RaFe2Bi2 (I4/mmm)

RaFe2Bi2 was modelled from RaMn2Bi2 (I4/mmm; itself a constructed crystal) by replacing Mn by Fe.

We optimised the atoms and lattice with plane-wave PBEsol in VASP, keeping the symmetry. We then ran the hybrid HSE06 (VASP) and MS-PBEl (VASP) on the result.

Computing times, on virtual CPUs of a shared Intel Xeon server
Method | k-points | One run
PBEsol (VASP) | 9×9×9 | 2.4 min on 6 CPUs
MS-PBEl (VASP) | 9×9×9 | 18 min on 2 CPUs
HSE06 (VASP) | 8×8×8 | 2.5 h on 16 CPUs
One run is the wall time to compute the 5-atom cell from scratch, at fixed geometry with those k-points, plus any analysis of its bands, orbitals and charges, which differs between methods. HSE06 (VASP) takes its exact exchange from every second k-point along each axis.

The cell's proportions changed by 51% as it relaxed. The anisotropy is the energy with the spins across an axis, as a mean over such directions, less that with them along it. Here that axis is the crystal's main axis of symmetry. It is the spin-orbit part alone, with no dipolar or shape energy, for a perfectly ordered crystal at 0 K, from the magnetic force theorem on a finer k-mesh than the one listed (in the first method, 16×16×16). In tests on 17 metals, PBEsol gave the measured sign for 16, but came within a factor of two for only 10. HSE06 tends to make a metal's bands too wide and its moments too large, so a GGA is often nearer to measurement. MS-PBEl is a meta-GGA “made simple”, meant for molecules on metals. Bulk RaFe2Bi2 was computed with parallel spins. At its relaxed geometry under PBEsol, one antiparallel start ends about 185 meV per magnetic atom higher, and no other order was tried.

Formation energy (eV/atom): PBEsol gives 0.050
Spin moment per atom (μB): PBEsol gives 0.98, HSE06 gives 1.16, MS-PBEl gives 1.04
Volume per atom (Å³): PBEsol gives 25.37
Magnetocrystalline anisotropy (positive for an easy axis), in meV/atom: PBEsol gives 0.821
Magnetocrystalline anisotropy per volume (positive for an easy axis), in MJ/m³: PBEsol gives 5.19

It has no band gap in PBEsol, and the states at the Fermi level are mainly Fe d. It has none in HSE06 either.

In PBEsol it is unstable against its elements.

The crystal is tetragonal, I4/mmm (No. 139), with a = 3.871 Å, c = 16.933 Å. Its sites are Fe 4d (0, 1/2, 1/4); Bi 4e (0, 0, 0.3601); Ra 2a (0, 0, 0).